Relaxed structures: amorphous C94H6 at 2.424 g/cm³

A learned potential made each cell by melting and quenching, and DFT then relaxed it at 0 K.

A cell of the glass, at a fixed density (C97H6), relaxed in r2SCAN+rVV10:
103
Lattice="9.2919 0 0 0 9.2919 0 0 0 9.2919" pbc="T T T"
C 9.211 2.572 0.136
C 4.981 0.349 0.166
C 1.397 4.665 0.259
C 7.811 2.807 0.402
H 7.33 3.768 0.374
C 1.155 0.215 0.483
C 0.118 1.258 0.478
C 8.273 8.508 0.499
C 8.148 0.612 0.646
C 5.732 1.393 0.719
C 7.136 1.607 0.652
H 7.489 5.621 0.739
C 3.574 0.467 0.752
C 3.277 6.516 0.887
C 2.396 4.397 1.21
C 3.579 5.187 1.242
C 6.962 6.371 1.318
C 3.592 1.842 1.419
C 4.838 2.339 1.365
C 7.452 7.707 1.372
C 4.921 4.882 1.681
C 3.785 7.505 1.728
C 1.616 8.833 1.751
C 5.709 6.076 1.863
C 3.107 8.815 1.892
C 5.334 3.53 2.036
C 4.953 7.225 2.32
C 2.162 3.594 2.406
H 0.118 5.577 2.409
C 2.67 2.314 2.46
C 6.945 8.463 2.518
H 8.237 3.334 2.568
C 1.014 8.674 2.957
C 5.611 8.2 3.145
C 7.714 0.023 3.276
C 9.123 0.139 3.321
C 5.965 3.306 3.251
C 8.138 4.167 3.26
C 3.26 0.08 3.406
C 0.055 5.018 3.369
C 2.546 1.434 3.532
C 1.57 4.471 3.45
C 4.8 0.069 3.695
C 6.875 4.29 3.794
H 5.935 7.663 4.071
C 2.034 8.607 4.071
C 7.091 0.946 4.194
C 5.604 1.095 4.181
C 0.117 1.219 4.158
C 5.173 2.492 4.243
C 1.391 1.773 4.417
C 2.202 5.299 4.41
C 9.229 5.941 4.52
C 6.105 5.185 4.646
C 4.665 4.769 4.713
C 8.222 1.629 4.816
C 3.582 5.658 4.788
C 4.275 3.33 4.874
C 1.145 5.969 5.119
C 8.13 6.68 5.091
C 6.727 6.354 5.151
C 1.548 2.763 5.393
C 1.705 8.763 5.421
C 3.057 2.888 5.808
C 3.743 6.705 5.769
C 8.446 2.466 5.931
C 8.4 7.815 5.905
C 6.159 7.346 6.019
C 0.379 3.167 6.176
C 3.312 1.335 6.296
C 0.577 8.002 6.319
C 2.507 0.2 6.363
C 1.259 6.548 6.441
C 4.817 7.342 6.403
C 7.104 8.31 6.473
C 7.309 2.56 6.781
C 2.727 6.584 6.826
C 6.368 1.512 7.093
C 2.954 3.77 7.18
C 6.41 0.103 7.256
C 6.901 3.787 7.325
C 3.237 5.21 7.293
C 0.187 4.136 7.374
C 3.92 1.676 7.548
C 8.032 4.644 7.494
C 5.218 2.265 7.557
C 4.254 4.409 7.622
C 0.589 5.716 7.568
C 5.468 3.643 7.672
C 4.471 7.914 7.682
C 0.775 8.551 7.692
C 2.249 8.901 7.741
C 8.4 5.901 7.811
C 3.001 7.588 7.951
H 7.843 6.761 8.141
C 2.11 2.997 8.168
C 5.279 8.923 8.199
C 2.727 1.846 8.409
C 0.815 3.523 8.721
C 1.475 5.809 8.782
C 0.238 8.519 8.936
C 2.421 0.528 8.988
C 2.415 6.786 9.109

A cell of the glass, at a fixed density (C96H6), relaxed in r2SCAN+rVV10:
102
Lattice="9.26 0 0 0 9.26 0 0 0 9.26" pbc="T T T"
C 7.914 8.494 0.026
C 3.16 3.467 0.079
C 7.706 2.477 0.309
C 2.922 8.31 0.289
C 0.932 2.172 0.489
C 4.415 3.724 0.756
C 0.001 5.916 0.802
C 8.981 2.784 0.867
C 1.319 6.22 0.91
C 2.323 2.589 1.01
C 5.322 2.617 1.168
C 5.849 8.561 1.23
C 3.243 1.246 1.296
C 6.748 2.692 1.276
H 5.158 7.735 1.404
C 7.339 8.099 1.409
C 2.478 8.246 1.601
C 4.703 1.523 1.671
C 4.223 4.628 1.765
C 8.306 5.843 1.917
C 1.78 7.001 2.149
C 2.663 0.187 2.223
C 5.621 0.458 2.235
C 2.045 3.581 2.214
C 7.343 6.823 2.199
C 8.791 3.245 2.259
C 8.086 9.14 2.315
C 2.887 4.68 2.354
H 5.041 4.963 2.395
C 7.425 2.439 2.648
C 8.242 4.627 2.615
C 7.119 0.941 2.759
C 0.063 8.934 2.844
C 0.839 3.24 2.976
C 2.393 5.87 3.009
C 0.708 7.589 3.047
C 6.434 6.741 3.366
C 7.292 4.505 3.631
C 5.353 9.119 3.626
C 2.363 0.269 3.672
C 0.867 0.628 3.739
C 6.883 3.199 3.817
C 5.485 7.682 3.877
C 1.047 2.318 4.062
C 6.474 5.525 4.116
H 2.558 8.543 4.107
C 6.632 0.534 4.167
C 1.74 5.833 4.205
C 0.864 7.019 4.305
C 3.169 1.24 4.457
C 2.478 2.395 4.62
C 5.882 2.813 4.706
C 4.518 0.61 4.819
C 5.729 1.468 4.85
H 7.298 9.194 4.782
C 0.234 0.637 5.063
C 4.888 7.485 5.129
C 5.585 5.207 5.165
C 0.135 1.968 5.272
C 1.86 4.895 5.291
C 2.556 3.545 5.575
C 0.462 7.472 5.586
C 5.362 3.827 5.733
C 4.892 6.232 5.739
C 4.502 8.682 5.82
C 0.06 8.795 5.941
C 3.961 3.675 6.404
C 1.331 5.332 6.469
C 0.147 2.521 6.655
C 0.62 6.565 6.652
C 1.674 3.01 6.822
C 6.341 3.447 6.848
C 4.2 6.074 6.97
C 3.923 2.392 7.184
C 4.338 8.549 7.205
C 8.981 9.137 7.222
C 8.659 3.692 7.273
C 7.402 4.239 7.279
C 2.586 1.978 7.381
C 6.312 2.18 7.448
C 3.8 4.835 7.393
C 5.002 1.646 7.597
C 1.539 4.337 7.611
C 8.975 1.324 7.686
C 3.958 7.262 7.687
H 6.843 6.306 7.859
C 9.255 6.83 7.864
C 0.196 4.404 8.136
C 2.183 0.974 8.203
C 8.788 8.12 8.223
C 4.606 0.382 8.303
C 7.508 1.631 8.286
C 7.31 5.398 8.257
C 2.731 4.669 8.473
C 0.862 1.323 8.694
C 8.804 5.635 8.651
C 3.137 7.151 8.836
C 7.057 0.33 8.866
C 3.261 0.432 9.127
H 6.688 5.073 9.104
C 5.779 9.224 9.146
C 2.397 5.997 9.183

A cell of the glass, at a fixed density (C96H6), relaxed in r2SCAN+rVV10:
102
Lattice="9.26 0 0 0 9.26 0 0 0 9.26" pbc="T T T"
C 3.79 0.863 0.088
C 0.044 3.562 0.056
H 0.051 8.277 0.06
C 1.544 0.414 0.231
C 8.27 2.635 0.316
C 2.541 3.553 0.299
C 7.098 6.451 0.552
C 5.185 3.336 0.769
C 1.242 3.478 0.867
C 7.465 8.94 0.883
C 2.864 7.8 0.956
C 3.691 3.287 1.122
C 4.396 6.114 1.187
H 0.935 6.589 1.336
C 7.409 7.579 1.332
C 3.618 9.257 1.267
C 5.968 4.271 1.363
C 7.045 5.256 1.376
C 2.099 9.019 1.442
C 8.234 1.996 1.592
C 7.842 0.638 1.852
C 5.429 5.483 1.861
C 3.472 6.896 2.006
C 0.996 3.077 2.202
C 3.409 2.768 2.387
C 1.069 6.376 2.401
C 8.936 2.653 2.633
C 7.82 7.122 2.582
C 4.308 9.127 2.573
C 7.834 5.608 2.677
C 2.471 5.977 2.721
H 5.605 5.822 2.838
C 1.564 8.925 2.798
C 2.114 2.634 2.912
C 0.057 5.433 2.918
C 4.194 7.79 2.95
C 8.244 0.104 3.091
C 0.9 7.672 3.233
C 8.631 8 3.228
C 4.383 2.305 3.407
C 4.598 0.884 3.574
C 2.719 5.121 3.745
C 1.741 0.43 3.961
C 8.497 2.325 3.992
C 7.263 5.132 3.995
C 1.922 1.827 4.127
C 8.258 0.945 4.216
C 4.065 4.716 4.206
C 4.53 7.279 4.188
C 0.279 5.141 4.274
C 4.531 3.244 4.445
C 4.829 5.818 4.395
C 1.222 7.52 4.675
C 1.656 4.884 4.759
C 6.225 5.607 4.77
C 4.843 0.402 4.911
C 8.315 4.67 4.951
C 8.2 3.182 5.054
C 1.49 8.812 5.113
C 4.779 8.23 5.165
C 0.985 6.226 5.26
C 1.909 2.401 5.411
C 7.962 0.394 5.478
H 7.853 8.576 5.562
C 4.902 2.729 5.72
C 1.867 3.8 5.756
C 5.049 1.354 5.976
C 6.55 5.824 6.087
C 7.705 2.628 6.243
C 8.06 5.426 6.335
H 4.425 5.68 6.317
C 1.415 0.147 6.396
C 5.037 7.726 6.444
C 7.745 1.238 6.526
C 1.865 1.51 6.522
H 4.973 3.408 6.564
C 0.289 6.156 6.562
C 5.239 6.24 6.781
C 1.947 4.19 7.105
C 5.501 0.802 7.344
C 5.521 8.588 7.346
C 7.366 3.351 7.413
C 0.735 7.302 7.404
C 0.761 8.725 7.415
C 8.097 4.533 7.493
C 1.08 5.287 7.613
C 2.341 1.976 7.733
C 7.089 1.037 7.848
C 2.481 3.332 8.068
C 5.174 6.059 8.215
C 1.65 6.6 8.195
C 9.206 4.55 8.311
C 6.408 8.074 8.284
C 7.134 2.42 8.554
C 4.954 1.382 8.651
C 6.348 6.747 8.72
C 2.574 1.064 8.809
C 0.594 9.03 8.783
C 7.168 9.121 8.792
C 2.775 6.925 8.993
C 5.718 2.401 9.125
C 4.082 6.185 9.086

A cell of the glass, at a fixed density (C96H6), relaxed in r2SCAN+rVV10:
102
Lattice="9.26 0 0 0 9.26 0 0 0 9.26" pbc="T T T"
C 9.055 0.542 0.153
C 7.669 7.414 0.275
C 1.669 5.95 0.45
C 6.592 4.181 0.532
C 4.052 7.272 0.457
C 1.427 2.288 0.796
C 3.099 6.24 0.793
C 6.422 8.218 0.786
C 8.13 4.798 0.887
C 4.37 3.134 1.028
C 0.68 6.791 0.97
C 8.406 1.388 1.121
C 8.441 6.376 1.249
C 5.267 7.336 1.182
C 5.745 3.401 1.376
C 0.052 2.511 1.598
C 0.897 7.97 1.668
C 2.473 1.75 1.841
C 3.462 5.412 1.822
C 8.678 3.859 1.95
C 7.413 1.061 1.97
C 3.668 2.376 1.997
C 6.723 9.075 2.003
H 2.802 4.593 2.073
C 2.068 8.482 2.353
H 4.997 0.969 2.454
C 5.39 6.706 2.457
C 2.496 0.509 2.639
H 0.371 2.183 2.591
C 4.549 5.604 2.66
C 9.132 8.106 2.653
C 5.878 2.801 2.799
H 1.436 5.946 2.82
C 8.507 6.85 2.766
C 4.679 1.911 2.932
C 7.054 1.855 3.205
C 8.499 3.936 3.304
C 6.418 8.71 3.312
H 0.355 0.73 3.535
C 2.486 7.616 3.453
C 2.082 6.343 3.593
C 5.937 7.403 3.602
C 9.21 9.001 3.688
C 4.622 4.706 3.77
C 3.358 0.352 3.861
C 5.792 3.856 3.853
C 7.89 2.772 4.059
C 8.667 6.347 4.087
C 6.704 0.681 4.213
C 4.297 1.418 4.324
C 8.844 4.938 4.271
C 3.364 8.346 4.327
C 3.419 4.421 4.43
C 2.429 5.364 4.571
C 6.769 3.792 4.763
C 5.425 6.937 4.93
C 8.649 8.707 4.891
C 5.54 0.952 4.997
C 8.546 2.038 5.147
C 0.346 4.268 5.23
C 8.67 7.303 5.239
C 4.174 7.574 5.274
C 7.895 0.636 5.409
C 3.666 2.176 5.435
C 3.228 3.429 5.444
C 1.53 5.011 5.747
C 0.103 2.918 5.763
C 5.623 5.762 5.835
C 6.628 4.608 6.002
C 5.745 0.789 6.322
C 3.541 6.848 6.301
C 1.155 6.244 6.405
C 2.513 4.082 6.61
C 4.404 5.781 6.606
C 9.174 6.985 6.559
C 7.084 0.446 6.677
C 3.579 1.484 6.697
C 2.189 6.98 6.878
C 4.642 0.788 7.206
C 0.311 3.089 7.189
C 3.852 4.641 7.152
C 7.083 4.247 7.341
C 2.434 1.745 7.459
C 1.784 3.088 7.574
C 0.192 7.928 7.661
C 8.573 3.84 7.823
C 1.59 7.887 7.8
C 7.261 9.195 7.939
C 4.604 4.031 8.181
C 2.023 0.805 8.292
C 4.828 0.044 8.439
C 6.096 4.256 8.432
C 2.505 8.729 8.444
C 8.477 8.596 8.62
H 7.295 6.779 8.719
C 6.118 9.029 8.806
C 3.767 8.428 8.882
C 2.092 3.473 9.05
C 9.048 4.514 8.983
C 0.994 1.139 9.183
C 3.709 3.548 9.156
C 1.219 4.709 9.248
